Relaxed structures: I4/mmm Mn3Ga(112) on C2/c CaGa4O7(100)

2 cells of Mn3Ga(112) on 1 of CaGa4O7(100), with [1-10] along [001]; the film is strained by +4.5% and +0.8% in the plane and −2.9% along its normal. The learned potential PET-MAD placed the film on the substrate, for up to three pairs of terminations. DFT then relaxed up to 6 Å on each side of the interface, with the rest of the substrate held and the rest of the film rigid, and the same atoms of each slab alone.

The interface (6 Ca, 36 Ga, 36 Mn and 42 O atoms), relaxed in r2SCAN+rVV10:
120
Lattice="5.6186 0 0 0 9.1174 0 0 0 43.2" pbc="T T F"
O 4.899 3.827 6.641
O 2.088 5.289 6.638
Ga 3.526 0.882 7.337
Ga 3.261 4.104 7.307
Ga 0.452 5.013 7.309
Ga 0.716 8.23 7.334
O 5.291 0.603 7.455
O 2.583 2.342 7.513
O 5.388 6.773 7.51
O 2.481 8.51 7.456
Ca 0.81 2.077 8.974
Ca 3.62 7.039 8.978
O 0.503 4.293 9.07
O 3.313 4.824 9.069
O 4.609 2.228 10.345
O 1.799 6.889 10.345
O 2.044 0.62 10.354
Ga 4.151 3.985 10.447
Ga 1.341 5.133 10.448
O 4.853 8.497 10.356
Ga 3.769 0.753 10.981
Ga 0.96 8.365 10.982
O 2.455 3.979 11.396
O 5.265 5.138 11.396
O 3.735 0.579 12.854
O 0.925 8.538 12.854
Ga 2.346 3.775 13.263
Ga 5.156 5.342 13.263
Ga 2.084 0.574 13.761
O 4.074 3.959 13.848
O 1.265 5.158 13.848
Ga 4.893 8.544 13.761
O 1.491 2.276 13.85
O 4.3 6.841 13.85
O 5.341 0.341 15.29
Ca 5.341 2.686 15.29
Ca 2.531 6.432 15.29
O 2.531 8.776 15.29
O 3.572 2.276 16.73
O 0.989 3.959 16.733
O 3.798 5.158 16.733
O 0.763 6.841 16.73
Ga 2.979 0.574 16.819
Ga 0.17 8.544 16.819
Ga 2.717 3.775 17.318
Ga 5.526 5.342 17.318
O 1.329 0.579 17.726
O 4.138 8.538 17.726
O 2.621 4.017 19.218
O 5.418 5.145 19.208
Ga 1.183 0.84 19.551
Ga 3.993 8.309 19.557
O 0.28 2.324 20.072
Ga 0.967 3.974 20.07
Ga 3.781 5.198 20.089
O 3.081 6.842 20.103
O 2.846 0.492 20.211
O 0.036 8.668 20.218
Ca 4.514 1.33 21.679
Ca 1.714 7.858 21.731
O 1.196 4.642 21.787
O 4.056 4.581 21.828
O 2.842 2.254 22.784
O 5.582 7.018 22.784
Ga 2.588 3.997 22.883
Ga 5.427 5.268 22.931
O 0.575 0.484 23.012
O 3.37 8.786 23.048
Ga 2.176 0.903 23.896
Ga 4.995 8.39 23.927
O 2.152 4.704 24.469
O 4.987 4.88 24.68
Mn 0.804 4.234 25.953
Mn 3.522 4.287 25.965
Mn 4.989 6.502 26.005
Mn 4.97 1.876 26.094
Mn 3.595 8.76 26.147
Ga 2.161 1.878 26.197
Ga 2.156 6.678 26.231
Mn 0.718 8.764 26.184
Mn 2.161 4.823 28.241
Mn 2.162 0.219 28.309
Ga 4.966 0.229 28.345
Mn 0.746 2.529 28.291
Mn 3.578 2.531 28.286
Ga 4.971 4.807 28.263
Mn 3.605 7.063 28.344
Mn 0.72 7.061 28.355
Mn 4.972 3.162 30.446
Mn 0.759 0.87 30.483
Mn 3.568 0.875 30.482
Ga 2.164 3.152 30.451
Mn 0.76 5.424 30.461
Mn 3.566 5.425 30.455
Ga 2.165 7.718 30.47
Mn 4.972 7.715 30.483
Mn 2.163 1.521 32.608
Ga 4.973 1.521 32.608
Mn 0.759 3.8 32.608
Mn 3.568 3.8 32.608
Mn 2.163 6.08 32.608
Ga 4.973 6.08 32.608
Mn 0.759 8.359 32.608
Mn 3.568 8.359 32.608
Mn 0.759 2.191 34.709
Mn 3.568 2.191 34.709
Ga 2.163 4.47 34.709
Mn 4.973 4.47 34.709
Mn 0.759 6.75 34.709
Mn 3.568 6.75 34.709
Ga 2.163 9.029 34.709
Mn 4.973 9.029 34.709
Mn 0.759 0.581 36.809
Mn 3.568 0.581 36.809
Mn 2.163 2.861 36.809
Ga 4.973 2.861 36.809
Mn 0.759 5.14 36.809
Mn 3.568 5.14 36.809
Mn 2.163 7.419 36.809
Ga 4.973 7.419 36.809

The strained slab of I4/mmm Mn3Ga(112) alone (12 Ga and 36 Mn atoms), relaxed in r2SCAN+rVV10:
48
Lattice="5.6186 0 0 0 9.1174 0 0 0 24" pbc="T T F"
Mn 0.83 4.418 6.447
Mn 3.62 4.418 6.446
Mn 0.83 8.977 6.447
Mn 3.62 8.977 6.446
Ga 2.225 2.12 6.468
Ga 2.225 6.679 6.468
Mn 5.035 2.16 6.561
Mn 5.035 6.718 6.561
Ga 5.035 0.434 8.734
Mn 2.225 0.477 8.717
Mn 0.824 2.716 8.748
Mn 3.626 2.716 8.748
Mn 2.225 5.036 8.717
Ga 5.035 4.992 8.734
Mn 0.824 7.275 8.748
Mn 3.626 7.274 8.748
Mn 0.823 1.076 10.919
Mn 3.628 1.076 10.919
Ga 2.226 3.372 10.91
Mn 5.035 3.371 10.897
Mn 0.823 5.635 10.919
Mn 3.628 5.635 10.919
Ga 2.225 7.931 10.91
Mn 5.035 7.93 10.897
Mn 2.226 1.739 13.05
Ga 5.035 1.739 13.05
Mn 0.821 4.019 13.05
Mn 3.631 4.019 13.05
Mn 2.226 6.298 13.05
Ga 5.035 6.298 13.05
Mn 0.821 8.577 13.05
Mn 3.631 8.577 13.05
Ga 2.226 0.13 15.151
Mn 5.035 0.13 15.151
Mn 0.821 2.409 15.151
Mn 3.631 2.409 15.151
Ga 2.226 4.689 15.151
Mn 5.035 4.689 15.151
Mn 0.821 6.968 15.151
Mn 3.631 6.968 15.151
Mn 0.821 0.8 17.251
Mn 3.631 0.8 17.251
Mn 2.226 3.079 17.251
Ga 5.035 3.079 17.251
Mn 0.821 5.358 17.251
Mn 3.631 5.358 17.251
Mn 2.226 7.638 17.251
Ga 5.035 7.638 17.251

The interface (6 Ca, 36 Ga, 36 Mn and 42 O atoms), relaxed in r2SCAN+rVV10:
120
Lattice="5.6186 0 0 0 9.1174 0 0 0 43.2" pbc="T T F"
O 0.359 2.425 6.643
O 3.305 3.755 6.872
O 0.503 5.357 6.945
O 3.194 6.719 6.876
Ga 5.423 0.906 7.179
Ga 5.05 3.954 7.154
Ga 2.259 5.162 7.187
Ga 2.644 8.156 7.632
O 3.706 0.561 7.718
O 0.818 8.608 7.7
O 4.979 3.868 9.168
O 2.172 5.159 9.179
Ga 3.534 0.886 9.577
Ga 0.611 8.246 9.553
O 2.492 8.408 9.75
Ga 3.33 4.003 10
Ga 0.511 5.066 9.972
O 5.244 0.56 10.149
O 2.678 2.291 10.239
O 5.484 6.773 10.217
Ca 0.849 1.873 11.579
O 0.849 4.217 11.579
O 3.658 4.9 11.579
Ca 3.658 7.244 11.579
O 2.116 0.599 13.021
O 4.699 2.282 13.019
O 1.89 6.835 13.019
O 4.925 8.518 13.021
Ga 4.106 3.985 13.108
Ga 1.296 5.132 13.108
Ga 3.844 0.783 13.607
Ga 1.034 8.334 13.607
O 2.455 3.979 14.015
O 5.265 5.138 14.015
O 3.735 0.579 15.473
O 0.925 8.538 15.473
Ga 2.346 3.775 15.881
Ga 5.156 5.342 15.881
Ga 2.084 0.574 16.38
Ga 4.893 8.544 16.38
O 1.491 2.276 16.469
O 4.074 3.959 16.466
O 1.265 5.158 16.466
O 4.3 6.841 16.469
O 5.341 0.341 17.909
Ca 5.341 2.686 17.909
Ca 2.531 6.432 17.909
O 2.531 8.776 17.909
O 3.562 2.286 19.345
O 0.755 6.841 19.346
Ga 2.966 0.592 19.415
O 0.996 3.961 19.376
O 3.807 5.165 19.392
Ga 0.157 8.534 19.42
Ga 2.722 3.782 19.961
Ga 5.539 5.342 19.962
O 1.319 0.562 20.327
O 4.128 8.571 20.326
O 2.685 3.914 21.839
O 5.519 5.223 21.845
Ga 1.149 0.826 22.163
Ga 3.951 8.307 22.161
O 3.139 6.758 22.624
O 0.336 2.356 22.675
Ga 3.857 5.1 22.733
O 2.807 0.473 22.845
Ga 1.04 4.017 22.758
O 5.615 8.656 22.823
Ca 1.35 7.219 23.925
Ca 4.174 1.9 24.001
O 4.209 4.169 24.253
O 1.394 4.936 24.297
Mn 2.796 4.626 25.834
Mn 5.595 4.658 25.83
Ga 4.199 6.912 26.429
Mn 2.787 0.024 26.637
Mn 5.614 0.025 26.647
Ga 4.204 2.314 26.931
Mn 1.391 2.373 26.858
Mn 1.394 6.922 26.857
Mn 4.2 4.802 28.282
Ga 1.391 4.804 28.46
Ga 1.395 0.328 28.93
Mn 4.202 0.338 28.942
Mn 2.835 7.144 28.861
Mn 5.573 7.144 28.862
Mn 0.001 2.613 29.075
Mn 2.785 2.616 29.073
Mn 2.806 5.259 30.905
Mn 5.601 5.26 30.905
Mn 1.395 7.579 31.037
Mn 2.792 0.723 31.132
Mn 5.615 0.723 31.131
Ga 4.204 7.605 31.103
Mn 1.395 3.013 31.158
Ga 4.203 2.999 31.162
Ga 1.395 1.342 33.244
Mn 4.204 1.342 33.244
Mn 2.799 3.621 33.244
Mn 5.609 3.621 33.244
Ga 1.395 5.901 33.244
Mn 4.204 5.901 33.244
Mn 2.799 8.18 33.244
Mn 5.609 8.18 33.244
Mn 2.799 2.012 35.345
Mn 5.609 2.012 35.345
Mn 1.395 4.291 35.345
Ga 4.204 4.291 35.345
Mn 2.799 6.57 35.345
Mn 5.609 6.57 35.345
Mn 1.395 8.85 35.345
Ga 4.204 8.85 35.345
Mn 2.799 0.402 37.445
Mn 5.609 0.402 37.445
Ga 1.395 2.681 37.445
Mn 4.204 2.681 37.445
Mn 2.799 4.961 37.445
Mn 5.609 4.961 37.445
Ga 1.395 7.24 37.445
Mn 4.204 7.24 37.445
